Relaxed structures: Fd-3m Bi2Ru2O7(111) on Fddd TiSi2(001)

3 cells of Bi2Ru2O7(111) on 7 of TiSi2(001), with [11-2] along [1-30]; the film is strained by +0.5% and −0.1% in the plane and +0.6% along its normal. The learned potential PET-MAD placed the film on the substrate, for up to three pairs of terminations. DFT then relaxed up to 6 Å on each side of the interface, with the rest of the substrate held and the rest of the film rigid, and the same atoms of each slab alone.

The interface (24 Bi, 84 O, 24 Ru, 84 Si and 42 Ti atoms), relaxed in r2SCAN+rVV10:
258
Lattice="9.4713 8.2623 0 -11.912 4.1312 0 0 0 36" pbc="T T F"
Si -2.375 1.488 6.59
Si -4.78 2.642 6.592
Si -0.024 2.642 6.592
Ti -7.16 4.13 6.568
Ti -2.403 4.13 6.568
Ti 2.353 4.13 6.568
Si -9.531 5.619 6.59
Si -4.774 5.619 6.59
Si -0.018 5.619 6.59
Si 4.739 5.619 6.59
Si -7.179 6.773 6.592
Si -2.423 6.773 6.592
Si 2.334 6.773 6.592
Si 7.09 6.773 6.592
Ti -4.802 8.261 6.568
Ti -0.046 8.261 6.568
Ti 4.711 8.261 6.568
Ti 9.467 8.261 6.568
Si -2.417 9.75 6.59
Si 2.34 9.75 6.59
Si -0.066 10.904 6.592
Si 0.021 1.376 8.698
Si -7.179 2.752 8.697
Si -2.422 2.752 8.697
Si 2.334 2.752 8.697
Ti -9.535 4.131 8.671
Ti -4.778 4.131 8.671
Ti -0.022 4.131 8.671
Ti 4.735 4.131 8.671
Si -7.135 5.507 8.698
Si -2.378 5.507 8.698
Si 2.378 5.507 8.698
Si -4.821 6.883 8.697
Si -0.065 6.883 8.697
Si 4.692 6.883 8.697
Ti -2.421 8.262 8.671
Ti 2.336 8.262 8.671
Ti 7.092 8.262 8.671
Si -4.777 9.638 8.698
Si -0.021 9.638 8.698
Si 4.736 9.638 8.698
Si -2.464 11.014 8.697
Ti -5.957 2.065 10.806
Ti -1.2 2.065 10.806
Si -8.318 3.47 10.803
Si -3.562 3.47 10.803
Si 1.195 3.47 10.803
Si -10.754 4.792 10.803
Si -5.998 4.792 10.803
Si -1.241 4.792 10.803
Si 3.516 4.792 10.803
Ti -8.356 6.197 10.806
Ti -3.599 6.196 10.806
Ti 1.157 6.196 10.806
Ti 5.914 6.197 10.806
Si -5.961 7.601 10.803
Si -1.204 7.601 10.803
Si 3.552 7.601 10.803
Si 8.309 7.601 10.803
Si -3.64 8.923 10.803
Si 1.116 8.923 10.803
Si 5.873 8.923 10.803
Ti -1.242 10.328 10.806
Si -1.185 0.65 12.923
Ti -3.584 2.079 12.9
Si -1.17 3.444 12.949
Si -5.925 3.479 12.912
Si 3.53 3.477 12.918
Si -8.396 4.806 12.918
Si -3.628 4.797 12.947
Si 1.156 4.822 12.933
Ti -5.97 6.202 12.914
Ti -1.233 6.198 12.947
Ti 3.546 6.19 12.935
Si -3.562 7.591 12.943
Si 1.135 7.59 12.94
Si 5.961 7.586 12.904
Si -6.025 8.929 12.947
Si 3.482 8.941 12.911
Ti -3.605 10.306 12.905
Ti 1.126 10.333 12.907
Ti 1.17 2.075 12.955
Si -1.27 8.93 12.964
Si -1.226 11.725 12.967
Si -2.346 1.392 14.932
Ti -7.158 4.111 15.023
Si -0.148 5.2 14.968
Si 7.064 6.784 14.971
Si -7.214 7.019 14.96
Si 2.434 7.072 14.969
Ti 4.744 8.302 15.008
Si 2.329 9.679 15.039
Si -0.087 10.973 15.05
Si -4.808 2.737 15.064
Ti -2.451 4.063 15.115
Ti 2.344 4.178 15.094
Si -9.519 5.501 15.088
Si -4.767 5.555 15.063
Si -2.377 6.926 15.143
Ti -4.776 8.261 15.103
Ti -0.03 8.287 15.114
Si -2.39 9.636 15.12
Si 0.001 2.681 15.191
Si 4.753 5.557 15.176
Ti -2.475 12.354 15.162
Si 0.847 6.443 16.617
Si -7.166 5.676 16.876
Ti 7.133 8.238 16.889
Si -6.996 2.648 17.118
Si -2.403 5.42 17.135
Si 2.374 2.591 17.245
Si -0.282 9.692 17.231
Si 4.759 9.718 17.181
Si -2.303 2.47 17.31
Ti -9.386 4.029 17.28
Ti -4.788 4.214 17.259
Si -4.917 6.967 17.293
Si 4.78 7.126 17.267
Si -4.962 9.694 17.322
Si 0.052 1.461 17.425
Ti -7.247 8.181 17.411
Ti 2.395 8.428 17.369
Si -2.484 10.971 17.405
Ti 0.228 4.097 17.548
Ti -2.632 8.173 17.483
Si 2.792 5.696 17.599
O -1.633 5.084 18.62
O -0.401 9.204 18.881
O -2.798 2.463 18.965
O -8.952 3.906 19.137
O -2.449 11.555 19.071
O -4.834 4.495 19.152
O 2.418 5.932 19.228
Ru -3.554 6.031 19.18
Ru 1.293 10.319 19.161
Bi 0.066 6.881 19.336
O -2.235 7.555 19.344
O -7.4 7.705 19.287
O 1.974 8.405 19.274
Ru -1.029 3.172 19.423
Ru 2.552 3.903 19.353
Ru -4.727 2.558 19.459
O 0.602 4.312 19.523
Ru -10.671 4.833 19.503
Ru 3.771 7.428 19.462
Bi 7.003 7.918 19.542
Ru -5.755 8.785 19.534
Ru -2.359 9.586 19.455
Bi -7.076 5.379 19.552
O 5.453 6.467 19.806
O -6.592 2.911 19.969
O -9.387 6.202 20.033
O -5.155 6.899 19.953
O 4.951 8.927 20.038
O -4.173 9.909 20.115
O -0.462 1.493 20.183
O -3.327 5.695 21.294
O 0.928 10.278 21.344
O -4.245 2.833 21.399
O -1.331 3.658 21.374
O -10.616 4.2 21.422
O 2.79 4.226 21.435
O 0.096 6.791 21.43
O -1.899 9.537 21.437
O 3.606 7.142 21.493
O 7.206 8.126 21.588
O -6.116 8.797 21.581
O -7.061 5.408 21.66
Bi -5.226 6.593 22.344
Bi -6.897 3.212 22.396
Ru -3.028 4.008 22.393
Ru -0.715 10.796 22.402
Bi -0.525 1.06 22.458
Bi 0.332 4.685 22.482
Ru 4.056 5.362 22.455
Bi 1.78 7.969 22.542
Bi 5.294 8.995 22.515
Bi -4.467 10.114 22.494
Bi -8.956 6.281 22.552
Bi -1.771 7.536 22.608
O 0.837 2.677 23.134
O -3.825 8.107 23.157
O 3.206 9.505 23.161
O -2.737 2.349 23.47
O -8.857 3.595 23.489
O -4.489 4.559 23.517
O -1.696 5.028 23.517
O 2.569 6.002 23.512
O 5.397 6.382 23.523
O -7.612 7.842 23.509
O -0.406 9.174 23.494
O -2.19 11.413 23.51
O -8.544 5.894 24.902
O -1.416 7.271 24.902
O 5.712 8.648 24.902
O -0.911 0.979 25.004
O -6.65 3.664 24.993
O 0.478 5.041 24.993
O -5.695 6.487 25.004
O 1.433 7.864 25.004
O -4.306 10.549 24.993
Ru -2.631 1.911 25.43
Ru -4.967 4.636 25.394
Ru 2.161 6.013 25.394
Ru -7.415 7.42 25.43
Ru -0.287 8.797 25.43
Ru -2.623 11.521 25.394
Bi 0.722 2.628 25.479
Ru -8.533 4.003 25.461
Ru -1.405 5.38 25.461
Ru 5.723 6.757 25.461
Bi -4.062 8.137 25.479
Bi 3.066 9.514 25.479
O -4.256 2.887 25.863
O -1.409 3.418 25.92
O -10.472 4.276 25.923
O 2.871 4.264 25.863
O -3.344 5.653 25.923
O 3.784 7.03 25.923
O -6.193 8.926 25.92
O -1.913 9.772 25.863
O 0.935 10.303 25.92
O -8.194 4.341 27.28
O -1.066 5.719 27.28
O 6.062 7.096 27.28
O -2.485 1.499 27.359
O -5.325 4.76 27.37
O 1.803 6.137 27.37
O -7.269 7.007 27.359
O -0.141 8.384 27.359
O -2.981 11.645 27.37
O 0.698 2.559 27.658
O -4.087 8.068 27.658
O 3.041 9.445 27.658
Bi -4.858 2.788 28.426
Bi 2.27 4.165 28.426
Bi -10.737 4.545 28.371
Bi -3.609 5.922 28.371
Bi 3.518 7.299 28.371
Bi -2.515 9.673 28.426
Bi -1.281 3.021 28.533
Ru -7.136 5.342 28.488
Ru -0.008 6.719 28.488
Ru 7.12 8.096 28.488
Bi -6.066 8.529 28.533
Bi 1.062 9.906 28.533
O -0.889 0.933 29.302
O -6.628 3.676 29.333
O -3.281 3.961 29.319
O 0.5 5.053 29.333
O 3.847 5.338 29.319
O -5.673 6.441 29.302
O 1.455 7.818 29.302
O -4.284 10.561 29.333
O -0.937 10.847 29.319
O -8.519 5.858 29.459
O -1.391 7.235 29.459
O 5.737 8.613 29.459

The strained slab of Fd-3m Bi2Ru2O7(111) alone (24 Bi, 84 O and 24 Ru atoms), relaxed in r2SCAN+rVV10:
132
Lattice="9.4713 8.2623 0 -11.912 4.1312 0 0 0 24" pbc="T T F"
O -2.709 2.338 6.849
O -8.897 3.74 6.834
O -1.766 5.122 6.837
O 5.362 6.5 6.837
O -7.489 7.85 6.848
O -4.481 4.506 6.914
O 2.648 5.878 6.913
O -0.362 9.213 6.85
O -2.133 11.391 6.912
Bi -7.313 5.381 6.965
Bi -0.189 6.806 6.956
Bi 6.94 8.166 6.963
Ru -4.577 2.696 7.314
Ru 2.556 4.067 7.312
Ru -10.606 4.625 7.329
Ru -3.476 5.998 7.328
Ru 3.651 7.373 7.328
Ru -2.236 9.583 7.31
Ru -1.113 3.328 7.359
O -9.351 6.184 7.437
O -2.231 7.568 7.43
Ru -5.898 8.835 7.36
O 4.897 8.942 7.434
Ru 1.235 10.209 7.361
O -6.541 2.925 7.685
O 0.596 4.276 7.709
O -4.194 9.803 7.698
O -0.303 1.565 7.773
O -5.079 7.077 7.775
O 2.045 8.449 7.77
O -7.069 5.4 9.039
O 0.057 6.777 9.029
O 7.183 8.155 9.037
O -4.354 2.869 9.195
O -1.399 3.432 9.236
O 2.776 4.248 9.196
O -10.532 4.32 9.207
O -3.404 5.698 9.208
O 3.725 7.075 9.207
O -6.183 8.936 9.237
O -2.011 9.759 9.192
O 0.946 10.312 9.233
Bi -0.647 1.233 10.059
Bi -6.598 3.341 10.109
Bi 0.537 4.713 10.081
Bi -5.428 6.742 10.055
Bi 1.697 8.115 10.061
Bi -4.246 10.226 10.096
Ru -3.062 4.008 10.176
Ru 4.07 5.387 10.177
Ru -0.715 10.893 10.174
Bi -8.939 6.067 10.351
Bi -1.812 7.434 10.354
Bi 5.315 8.817 10.351
O 0.909 2.641 10.796
O -3.872 8.148 10.797
O 3.25 9.524 10.8
O -2.768 2.302 11.189
O -8.876 3.762 11.215
O -4.682 4.552 11.174
O -1.759 5.144 11.217
O 2.454 5.937 11.175
O 5.374 6.521 11.216
O -7.553 7.812 11.19
O -0.424 9.187 11.188
O -2.333 11.44 11.174
O -8.573 5.927 12.6
O -1.445 7.304 12.6
O 5.683 8.681 12.6
O -0.939 1.012 12.702
O -6.679 3.697 12.691
O 0.449 5.074 12.691
O -5.724 6.52 12.702
O 1.404 7.897 12.702
O -4.335 10.582 12.691
Ru -2.66 1.945 13.128
Ru -4.996 4.669 13.092
Ru 2.132 6.046 13.092
Ru -7.444 7.453 13.128
Ru -0.316 8.83 13.128
Ru -2.652 11.554 13.092
Bi 0.694 2.662 13.177
Ru -8.561 4.036 13.159
Ru -1.434 5.413 13.159
Ru 5.694 6.79 13.159
Bi -4.091 8.17 13.177
Bi 3.037 9.547 13.177
O -4.285 2.92 13.561
O -1.438 3.451 13.618
O -10.501 4.309 13.621
O 2.842 4.297 13.561
O -3.373 5.686 13.621
O 3.755 7.064 13.621
O -6.222 8.959 13.618
O -1.942 9.806 13.561
O 0.906 10.336 13.618
O -8.223 4.375 14.978
O -1.095 5.752 14.978
O 6.033 7.129 14.978
O -2.514 1.532 15.056
O -5.354 4.793 15.068
O 1.774 6.17 15.068
O -7.298 7.04 15.056
O -0.17 8.417 15.056
O -3.01 11.678 15.068
O 0.669 2.593 15.356
O -4.115 8.101 15.356
O 3.012 9.478 15.356
Bi -4.887 2.821 16.124
Bi 2.241 4.198 16.124
Bi -10.766 4.578 16.069
Bi -3.638 5.955 16.069
Bi 3.489 7.332 16.069
Bi -2.544 9.706 16.124
Bi -1.31 3.054 16.231
Ru -7.165 5.375 16.185
Ru -0.037 6.753 16.185
Ru 7.091 8.129 16.185
Bi -6.095 8.562 16.231
Bi 1.033 9.939 16.231
O -0.918 0.966 17
O -6.657 3.709 17.031
O -3.31 3.995 17.016
O 0.471 5.086 17.031
O 3.818 5.372 17.016
O -5.702 6.474 17
O 1.426 7.851 17
O -4.313 10.594 17.031
O -0.966 10.88 17.016
O -8.548 5.892 17.157
O -1.42 7.269 17.157
O 5.708 8.646 17.157

The interface (24 Bi, 84 O, 24 Ru, 84 Si and 42 Ti atoms), relaxed in r2SCAN+rVV10:
258
Lattice="9.4713 8.2623 0 -11.912 4.1312 0 0 0 35.84" pbc="T T F"
Si -2.375 1.488 6.531
Si -4.78 2.642 6.533
Si -0.024 2.642 6.533
Ti -7.16 4.13 6.509
Ti -2.403 4.13 6.509
Ti 2.353 4.13 6.509
Si -9.531 5.619 6.531
Si -4.774 5.619 6.531
Si -0.018 5.619 6.531
Si 4.739 5.619 6.531
Si -7.179 6.773 6.533
Si -2.423 6.773 6.533
Si 2.334 6.773 6.533
Si 7.09 6.773 6.533
Ti -4.802 8.261 6.509
Ti -0.046 8.261 6.509
Ti 4.711 8.261 6.509
Ti 9.467 8.261 6.509
Si -2.417 9.75 6.531
Si 2.34 9.75 6.531
Si -0.066 10.904 6.533
Si 0.021 1.376 8.64
Si -7.179 2.752 8.639
Si -2.422 2.752 8.639
Si 2.334 2.752 8.639
Ti -9.535 4.131 8.612
Ti -4.778 4.131 8.612
Ti -0.022 4.131 8.612
Ti 4.735 4.131 8.612
Si -7.135 5.507 8.64
Si -2.378 5.507 8.64
Si 2.378 5.507 8.64
Si -4.821 6.883 8.639
Si -0.065 6.883 8.639
Si 4.692 6.883 8.639
Ti -2.421 8.262 8.612
Ti 2.336 8.262 8.612
Ti 7.092 8.262 8.612
Si -4.777 9.638 8.64
Si -0.021 9.638 8.64
Si 4.736 9.638 8.64
Si -2.464 11.014 8.639
Ti -5.957 2.065 10.747
Ti -1.2 2.065 10.747
Si -8.318 3.47 10.745
Si -3.562 3.47 10.745
Si 1.195 3.47 10.745
Si -10.754 4.792 10.745
Si -5.998 4.792 10.745
Si -1.241 4.792 10.745
Si 3.516 4.792 10.745
Ti -8.356 6.197 10.747
Ti -3.599 6.196 10.747
Ti 1.157 6.196 10.747
Ti 5.914 6.197 10.747
Si -5.961 7.601 10.745
Si -1.204 7.601 10.745
Si 3.552 7.601 10.745
Si 8.309 7.601 10.745
Si -3.64 8.923 10.745
Si 1.116 8.923 10.745
Si 5.873 8.923 10.745
Ti -1.242 10.328 10.747
Si 1.131 4.793 12.842
Ti -3.633 10.333 12.849
Si -1.256 0.684 12.861
Ti -3.598 2.069 12.871
Ti 1.182 2.065 12.858
Si 3.608 3.445 12.86
Si -5.927 3.47 12.897
Si -1.219 3.478 12.892
Si -8.349 4.785 12.893
Si -3.615 4.787 12.905
Ti -5.956 6.188 12.872
Ti -1.221 6.198 12.856
Ti 3.54 6.189 12.851
Si -3.58 7.593 12.881
Si 1.163 7.595 12.867
Si 5.932 7.584 12.883
Si -6.025 8.933 12.877
Si -1.249 8.93 12.861
Si 3.499 8.929 12.877
Ti 1.138 10.331 12.858
Si -1.214 11.722 12.86
Ti 2.377 4.084 14.941
Ti 9.432 8.274 14.947
Si -2.399 9.654 14.945
Si -2.403 1.369 14.998
Si -4.805 2.69 15.045
Si -0.038 2.75 14.962
Si -9.525 5.47 15.003
Si -4.77 5.525 15.04
Si 0.016 5.492 14.975
Si 4.777 5.517 15.023
Si -7.184 6.858 14.988
Si -2.438 6.884 15.003
Si 2.306 6.859 14.953
Si 7.053 6.869 15.012
Ti 4.692 8.198 15.025
Ti -4.793 8.313 15.011
Ti -0.053 8.293 15.013
Si 2.363 9.639 14.994
Si -0.122 11.023 14.999
Ti -7.167 4.087 15.114
Ti -2.399 4.145 15.152
Si -2.434 10.941 16.944
Si -0.019 1.479 17.009
Si 2.343 2.666 17.023
Si 2.496 5.474 16.966
Si -0.176 6.792 17.032
Si -4.712 6.901 17.04
Ti 2.245 8.165 17.091
Si 4.677 9.622 17.084
Ti -4.668 4.119 17.232
Ti 0.049 4.075 17.203
Si -7.021 5.554 17.179
Ti 7.197 8.26 17.24
Ti -2.357 8.35 17.155
Si -2.475 2.598 17.256
Ti -9.583 4.135 17.335
Si 4.794 6.834 17.313
Ti -7.19 8.193 17.298
Si -4.893 9.684 17.264
Si -0.194 9.76 17.259
Si 2.118 10.703 17.317
Si -2.395 5.761 17.352
O 0.914 7.259 18.25
O -6.108 4.835 18.471
O -3.263 3.336 18.621
O -1.056 9.097 18.622
O -4.959 9.203 18.916
O -0.321 3.914 19.038
O 4.761 7.196 18.974
O 2.118 10.481 19.014
O 4.031 4.105 19.088
O -2.398 5.828 19.063
O 7.915 8.165 19.131
O -9.447 4.524 19.156
Bi 1.669 4.812 19.655
Ru 0.312 10.939 20.008
Ru -2.019 4.147 20.127
Ru 5.188 5.467 20.056
Bi 0.395 1.227 20.169
Bi -3.327 10.355 20.225
Bi -5.812 3.342 20.338
Bi -7.874 6.2 20.341
Bi -4.444 6.665 20.263
Bi -0.715 7.367 20.401
Bi 2.59 7.968 20.394
Bi 6.278 8.946 20.376
O 2.008 2.819 20.715
O -2.831 8.035 20.784
O 3.958 9.495 20.901
O -1.358 11.577 21.023
O -1.705 2.385 21.083
O -7.87 3.759 21.106
O -3.663 4.664 21.114
O 6.465 6.689 21.065
O -6.358 7.924 21.132
O 0.612 9.232 21.089
O 3.625 6.061 21.167
O -0.899 5.225 21.269
O 0.078 1.069 22.52
O -3.321 10.635 22.544
O -5.668 3.717 22.635
O -7.608 6.01 22.557
O -4.681 6.582 22.578
O 2.4 7.929 22.603
O 6.652 8.766 22.597
O -0.575 7.429 22.652
O 1.469 5.114 22.787
Ru -1.607 2.023 23.092
Bi 1.806 2.877 23.087
Ru -7.602 4.047 23.134
Ru -4.005 4.759 23.103
Ru -0.453 5.431 23.145
Ru 3.124 6.103 23.109
Ru 6.69 6.823 23.112
Ru -6.371 7.536 23.111
Bi -2.906 8.231 23.113
Ru 0.7 8.92 23.116
Ru -1.67 11.674 23.076
Bi 4.142 9.616 23.167
O -0.403 3.504 23.496
O -5.248 9.053 23.489
O 1.934 10.384 23.506
O -3.287 2.976 23.615
O -9.491 4.32 23.612
O 3.804 4.296 23.609
O -2.378 5.782 23.623
O 4.765 7.138 23.613
O -0.995 9.857 23.609
O -1.6 1.617 25.058
O -7.317 4.356 25.069
O -4.357 4.889 25.058
O -0.189 5.733 25.069
O 2.77 6.266 25.058
O -6.384 7.125 25.058
O 6.939 7.11 25.069
O 0.743 8.502 25.058
O -2.014 11.774 25.058
O 1.937 2.705 25.428
O -2.847 8.214 25.428
O 4.281 9.591 25.428
Bi -3.51 2.711 25.909
Bi 3.618 4.088 25.909
Bi -9.538 4.69 25.896
Bi -2.411 6.067 25.896
Bi 4.717 7.444 25.896
Bi -1.166 9.597 25.909
Ru -6.009 5.458 26.107
Ru 1.119 6.835 26.107
Ru 8.247 8.212 26.107
Bi -0.036 3.402 26.269
Bi -4.82 8.91 26.269
Bi 2.308 10.287 26.269
O 0.105 1.096 27.041
O -5.658 3.74 27.043
O 1.469 5.117 27.043
O -4.679 6.605 27.041
O 2.449 7.982 27.041
O -3.315 10.626 27.043
O -7.631 6.043 27.086
O -0.503 7.42 27.086
O 6.625 8.797 27.086
O -2.074 4.114 27.266
O 5.053 5.492 27.266
O 0.269 11 27.266
O 0.462 3.218 28.481
O -4.322 8.726 28.481
O 2.806 10.103 28.481
Ru 0.352 1.306 28.936
Ru -5.581 3.42 28.935
Ru 1.547 4.797 28.935
Ru -4.432 6.814 28.936
Ru 2.696 8.191 28.936
Ru -3.237 10.305 28.935
O -3.869 2.45 28.965
O 3.259 3.827 28.965
O -9.61 5.142 28.968
Ru -7.862 6.113 28.985
O -2.483 6.519 28.968
Ru -0.735 7.49 28.985
O 4.645 7.896 28.968
Ru 6.393 8.867 28.985
O -1.526 9.335 28.965
Bi -2.276 4.195 29.348
O -7.157 4.372 29.343
Bi 4.852 5.572 29.348
O -0.029 5.749 29.343
O 7.099 7.126 29.343
Bi 0.068 11.08 29.348
O -1.462 1.542 29.37
O -4.367 4.899 29.395
O 2.76 6.277 29.395
O -6.246 7.05 29.37
O 0.882 8.427 29.37
O -2.024 11.785 29.395

The strained slab of Fd-3m Bi2Ru2O7(111) alone (24 Bi, 84 O and 24 Ru atoms), relaxed in r2SCAN+rVV10:
132
Lattice="9.4713 8.2623 0 -11.912 4.1312 0 0 0 24" pbc="T T F"
Bi 1.72 4.147 6.72
O 1.804 10.57 6.873
O -3.182 2.973 6.999
O -5.26 9.081 6.955
O -1.034 10.039 6.964
O -0.415 3.292 7.07
O 3.93 4.218 7.057
O -2.297 5.714 7.08
O 4.782 7.121 7.105
O -9.519 4.416 7.314
O -6.022 5.369 7.267
O 1.303 6.041 7.32
O 8.316 8.174 7.308
Bi -5.988 3.22 7.783
Ru -2.057 3.895 7.977
Ru 5.276 5.352 7.964
Bi -4.245 6.508 8.013
Bi -0.735 7.005 8.031
Bi 2.83 7.663 8.003
Bi -2.982 10.279 7.955
Ru 0.255 10.993 7.987
Bi 6.262 8.641 8.1
Bi 0.249 1.34 8.16
Bi -7.843 6.206 8.154
O 1.871 3.117 8.65
O -2.627 8.047 8.739
O 4.141 9.384 8.764
O -7.713 3.757 9.044
O 6.388 6.564 9.05
O -1.643 2.385 9.112
O -3.583 4.642 9.053
O -0.9 5.152 9.143
O 3.674 6.061 9.148
O -6.505 7.912 9.083
O -1.387 11.425 9.081
O 0.57 9.568 9.169
O -7.556 5.984 10.492
O -4.66 6.557 10.454
O -0.498 7.374 10.453
O 2.413 7.933 10.495
O 6.638 8.726 10.471
O -3.311 10.603 10.516
O 0.044 0.973 10.585
O -5.624 3.786 10.668
O 1.478 5.17 10.779
Bi 1.871 2.913 10.87
Bi -2.781 8.158 10.886
Ru 0.734 8.928 10.948
Bi 4.148 9.543 10.917
Ru -1.591 1.963 11.01
Ru -7.501 4.034 11.026
Ru -3.999 4.721 10.984
Ru -0.41 5.413 11.019
Ru 3.113 6.116 11.012
Ru 6.722 6.781 10.998
Ru -6.348 7.495 10.985
Ru -1.673 11.611 10.997
O -0.373 3.471 11.414
O -5.314 9.045 11.362
O 1.965 10.383 11.446
O -3.239 2.952 11.509
O -9.436 4.26 11.473
O 3.806 4.269 11.496
O -2.338 5.779 11.522
O 4.768 7.164 11.52
O -0.995 9.786 11.534
O -1.566 1.589 12.945
O -4.323 4.86 12.946
O 2.805 6.237 12.946
O -6.35 7.097 12.945
O 0.778 8.474 12.945
O -1.979 11.745 12.946
O -7.283 4.328 12.957
O -0.155 5.705 12.957
O 6.973 7.082 12.957
O 1.972 2.677 13.315
O -2.812 8.185 13.315
O 4.316 9.562 13.315
Bi -3.475 2.683 13.796
Bi 3.653 4.06 13.796
Bi -9.504 4.661 13.783
Bi -2.376 6.038 13.783
Bi 4.752 7.415 13.783
Bi -1.132 9.568 13.796
Ru -5.974 5.429 13.994
Ru 1.154 6.806 13.994
Ru 8.281 8.183 13.994
Bi -0.001 3.373 14.156
Bi -4.785 8.882 14.156
Bi 2.343 10.259 14.156
O 0.14 1.068 14.928
O -5.624 3.712 14.93
O 1.504 5.089 14.93
O -4.645 6.576 14.928
O 2.483 7.953 14.928
O -3.28 10.597 14.93
O -7.597 6.014 14.974
O -0.469 7.391 14.974
O 6.659 8.768 14.974
O -2.04 4.086 15.153
O 5.088 5.463 15.153
O 0.304 10.971 15.153
O 0.496 3.19 16.368
O -4.288 8.698 16.368
O 2.84 10.075 16.368
Ru 0.387 1.278 16.823
Ru -5.546 3.391 16.822
Ru 1.581 4.769 16.822
Ru -4.397 6.786 16.823
Ru 2.73 8.163 16.823
Ru -3.203 10.277 16.822
O -3.835 2.421 16.853
O 3.293 3.798 16.853
O -9.576 5.113 16.856
Ru -7.828 6.085 16.872
O -2.448 6.49 16.856
Ru -0.7 7.462 16.872
O 4.68 7.867 16.856
Ru 6.428 8.839 16.872
O -1.491 9.306 16.853
Bi -2.242 4.166 17.236
O -7.122 4.344 17.231
Bi 4.886 5.543 17.236
O 0.005 5.721 17.231
O 7.133 7.098 17.231
Bi 0.102 11.052 17.236
O -1.427 1.513 17.257
O -4.333 4.871 17.282
O 2.795 6.248 17.282
O -6.211 7.022 17.257
O 0.917 8.399 17.257
O -1.989 11.756 17.282
